Relaxed structures: C2/m NbAs2(20-1) on Fm-3m BaO(100)

5 cells of NbAs2(20-1) on 8 of BaO(100), with [132] along [01-3]; the film is strained by +2.5% and +1.7% in the plane and −0.8% along its normal. The learned potential PET-MAD placed the film on the substrate, for up to three pairs of terminations. DFT then relaxed up to 6 Å on each side of the interface, with the rest of the substrate held and the rest of the film rigid, and the same atoms of each slab alone.

The interface (60 As, 56 Ba, 30 Nb and 56 O atoms), relaxed in r2SCAN+rVV10:
202
Lattice="3.9007 7.8013 0 -11.702 7.8013 0 0 0 44.8" pbc="T T F"
Ba -3.901 3.9 6.67
Ba 0 3.9 6.67
Ba -7.802 7.8 6.67
Ba -3.901 7.8 6.67
Ba -0.001 7.8 6.67
Ba 3.9 7.8 6.67
Ba -7.802 11.701 6.67
Ba -3.901 11.701 6.67
O -1.955 1.942 6.809
O -5.856 5.843 6.809
O -1.955 5.843 6.809
O 1.945 5.843 6.809
O -9.757 9.743 6.809
O -5.856 9.743 6.809
O -1.955 9.743 6.809
O -5.856 13.644 6.809
O -0.007 0.004 9.342
O -3.908 3.905 9.342
O -0.007 3.905 9.342
O -7.809 7.806 9.342
O -3.908 7.806 9.342
O -0.007 7.806 9.342
O -7.809 11.706 9.342
O -3.908 11.706 9.342
Ba -1.947 1.954 9.4
Ba -5.848 5.855 9.4
Ba -1.947 5.855 9.4
Ba 1.953 5.855 9.4
Ba -9.749 9.755 9.4
Ba -5.848 9.755 9.4
Ba -1.947 9.755 9.4
Ba -5.848 13.656 9.4
Ba 0 0 12.18
O -1.95 1.95 12.18
Ba -3.901 3.901 12.18
Ba 0 3.901 12.18
O -5.851 5.851 12.18
O -1.95 5.851 12.18
O 1.95 5.851 12.18
Ba -7.801 7.801 12.18
Ba -3.901 7.801 12.18
Ba 0 7.801 12.18
O -9.752 9.752 12.18
O -5.851 9.752 12.18
O -1.95 9.752 12.18
Ba -7.801 11.702 12.18
Ba -3.901 11.702 12.18
O -5.851 13.652 12.18
O 0 0 14.939
Ba -1.95 1.95 14.939
O -3.901 3.901 14.939
O 0 3.901 14.939
Ba -5.851 5.851 14.939
Ba -1.95 5.851 14.939
Ba 1.95 5.851 14.939
O -7.801 7.801 14.939
O -3.901 7.801 14.939
O 0 7.801 14.939
Ba -9.752 9.752 14.939
Ba -5.851 9.752 14.939
Ba -1.95 9.752 14.939
O -7.801 11.702 14.939
O -3.901 11.702 14.939
Ba -5.851 13.652 14.939
Ba 0 0 17.697
O -1.95 1.95 17.697
Ba -3.901 3.901 17.697
Ba 0 3.901 17.697
O -5.851 5.851 17.697
O -1.95 5.851 17.697
O 1.95 5.851 17.697
Ba -7.801 7.801 17.697
Ba -3.901 7.801 17.697
Ba 0 7.801 17.697
O -9.752 9.752 17.697
O -5.851 9.752 17.697
O -1.95 9.752 17.697
Ba -7.801 11.702 17.697
Ba -3.901 11.702 17.697
O -5.851 13.652 17.697
Ba -5.842 13.648 20.448
Ba -1.939 1.956 20.471
O -3.9 3.909 20.509
O 0.001 3.911 20.513
Ba -5.848 5.859 20.453
Ba -1.932 5.857 20.463
Ba 1.945 5.854 20.488
O -7.793 7.812 20.505
O -3.889 7.819 20.504
O 0.011 7.808 20.522
Ba -9.765 9.755 20.463
Ba -5.849 9.754 20.463
Ba -1.941 9.76 20.475
O -7.806 11.706 20.503
O -3.895 11.692 20.503
O -7.795 15.593 20.508
O -1.955 1.965 23.002
O -5.867 5.861 22.997
O -1.923 5.883 23.009
O -9.718 9.741 23.01
O -5.829 9.766 23.022
O -5.825 13.651 22.987
O 1.951 5.841 23.079
O -1.939 9.769 23.051
Ba -3.936 3.956 23.21
Ba -11.606 7.775 23.242
Ba -7.755 7.777 23.227
Ba -3.846 7.829 23.23
Ba -7.861 11.689 23.202
Ba -0.071 3.909 23.297
Ba 0.069 7.815 23.258
Ba -3.936 11.722 23.259
As -2.551 3.535 26.346
As -5.761 9.725 26.296
As -4.14 6.593 26.351
As 2.839 8.25 26.358
As -7.245 12.908 26.354
As 1.056 3.337 26.54
As -9.113 8.031 26.538
As -2.053 9.614 26.462
As -0.547 6.477 26.559
As -3.624 12.735 26.564
Nb -5.055 4.237 27.207
Nb 1.952 5.801 27.151
Nb -6.63 7.345 27.21
Nb 0.395 8.932 27.2
Nb -8.2 10.474 27.189
Nb -0.951 2.389 28.231
Nb -2.512 5.506 28.232
Nb -4.075 8.623 28.18
Nb -5.64 11.74 28.202
Nb -7.203 14.871 28.217
As 0.052 4.854 28.75
As -3.09 11.091 28.75
As -8.565 6.416 28.775
As -1.527 7.985 28.754
As -10.115 9.534 28.781
As 1.966 7.736 29.046
As -6.605 9.307 29.036
As -8.18 12.428 29.034
As -3.486 3.066 29.058
As -5.047 6.195 29.061
As -1.224 2.254 30.936
As -2.78 5.377 30.938
As -4.346 8.495 30.921
As -5.908 11.616 30.925
As -7.467 14.735 30.932
As 0.697 5.16 31.162
As -7.884 6.721 31.162
As -0.863 8.281 31.162
As -9.445 9.841 31.162
As -2.423 11.402 31.162
Nb -3.777 2.927 31.749
Nb -5.337 6.048 31.749
Nb 1.684 7.608 31.749
Nb -6.897 9.168 31.749
Nb -8.458 12.289 31.749
Nb 0.353 1.098 32.83
Nb -1.207 4.218 32.83
Nb -2.768 7.339 32.83
Nb -4.328 10.46 32.83
Nb -5.888 13.58 32.83
As 1.343 3.539 33.415
As -7.238 5.099 33.415
As -0.217 6.66 33.415
As -8.798 8.22 33.415
As -1.777 9.78 33.415
As -2.219 1.762 33.645
As -3.78 4.883 33.645
As -5.34 8.003 33.645
As -6.9 11.124 33.645
As -8.46 14.244 33.645
As 0.13 0.983 35.522
As -1.43 4.104 35.522
As -2.99 7.224 35.522
As -4.551 10.345 35.522
As -6.111 13.465 35.522
As -6.569 5.434 35.783
As 0.452 6.994 35.783
As -8.129 8.554 35.783
As -1.108 10.114 35.783
As -9.689 11.675 35.783
Nb -2.453 1.64 36.348
Nb -4.013 4.76 36.348
Nb 3.008 6.32 36.348
Nb -5.573 7.881 36.348
Nb -7.133 11.001 36.348
Nb 0.12 2.925 37.395
Nb -1.44 6.045 37.395
Nb -10.022 7.606 37.395
Nb -3.001 9.166 37.395
Nb -4.561 12.286 37.395
As 1.054 5.338 37.956
As -7.528 6.898 37.956
As -0.506 8.459 37.956
As -9.088 10.019 37.956
As -2.067 11.579 37.956
As -2.344 3.638 38.184
As -3.904 6.759 38.184
As 3.117 8.319 38.184
As -5.464 9.88 38.184
As -7.024 13 38.184

The strained slab of C2/m NbAs2(20-1) alone (60 As and 30 Nb atoms), relaxed in r2SCAN+rVV10:
90
Lattice="3.9007 7.8013 0 -11.702 7.8013 0 0 0 25.6" pbc="T T F"
As -2.581 3.525 6.855
As -4.141 6.645 6.855
As 2.88 8.206 6.855
As -5.701 9.766 6.855
As -7.262 12.887 6.855
As 1.039 3.352 7.087
As -0.522 6.473 7.087
As -9.103 8.033 7.087
As -2.082 9.593 7.087
As -3.642 12.714 7.087
Nb -5.054 4.241 7.694
Nb 1.967 5.801 7.695
Nb -6.614 7.361 7.694
Nb 0.407 8.922 7.695
Nb -8.174 10.482 7.694
Nb -0.954 2.383 8.729
Nb -2.515 5.504 8.729
Nb -4.075 8.624 8.729
Nb -5.635 11.745 8.729
Nb -7.195 14.866 8.729
As 0.044 4.86 9.263
As -8.537 6.42 9.263
As -1.516 7.98 9.263
As -10.097 9.541 9.263
As -3.076 11.101 9.263
As -3.481 3.068 9.553
As -5.041 6.189 9.553
As 1.98 7.749 9.553
As -6.602 9.309 9.553
As -8.162 12.43 9.553
As -1.209 2.262 11.445
As -2.769 5.383 11.445
As -4.329 8.503 11.445
As -5.89 11.624 11.445
As -7.45 14.744 11.445
As 0.713 5.17 11.676
As -7.868 6.73 11.676
As -0.847 8.29 11.676
As -9.428 9.851 11.676
As -2.407 11.411 11.676
Nb -3.761 2.937 12.264
Nb -5.321 6.057 12.264
Nb 1.7 7.617 12.264
Nb -6.881 9.178 12.264
Nb -8.441 12.298 12.264
Nb 0.369 1.107 13.344
Nb -1.191 4.228 13.344
Nb -2.751 7.348 13.344
Nb -4.312 10.469 13.344
Nb -5.872 13.59 13.344
As 1.36 3.548 13.929
As -7.222 5.109 13.929
As -0.201 6.669 13.929
As -8.782 8.229 13.929
As -1.761 9.789 13.929
As -2.203 1.772 14.159
As -3.763 4.892 14.159
As -5.324 8.013 14.159
As -6.884 11.133 14.159
As -8.444 14.254 14.159
As 0.146 0.992 16.036
As -1.414 4.113 16.036
As -2.974 7.233 16.036
As -4.535 10.354 16.036
As -6.095 13.475 16.036
As -6.553 5.443 16.297
As 0.469 7.003 16.297
As -8.113 8.564 16.297
As -1.092 10.124 16.297
As -9.673 11.684 16.297
Nb -2.436 1.649 16.862
Nb -3.997 4.769 16.862
Nb 3.025 6.33 16.862
Nb -5.557 7.89 16.862
Nb -7.117 11.011 16.862
Nb 0.136 2.934 17.909
Nb -1.424 6.055 17.909
Nb -10.005 7.615 17.909
Nb -2.984 9.175 17.909
Nb -4.545 12.296 17.909
As 1.07 5.347 18.47
As -7.511 6.908 18.47
As -0.49 8.468 18.47
As -9.072 10.028 18.47
As -2.05 11.589 18.47
As -0.767 0.527 18.698
As -2.327 3.648 18.698
As -3.888 6.768 18.698
As -5.448 9.889 18.698
As -7.008 13.009 18.698
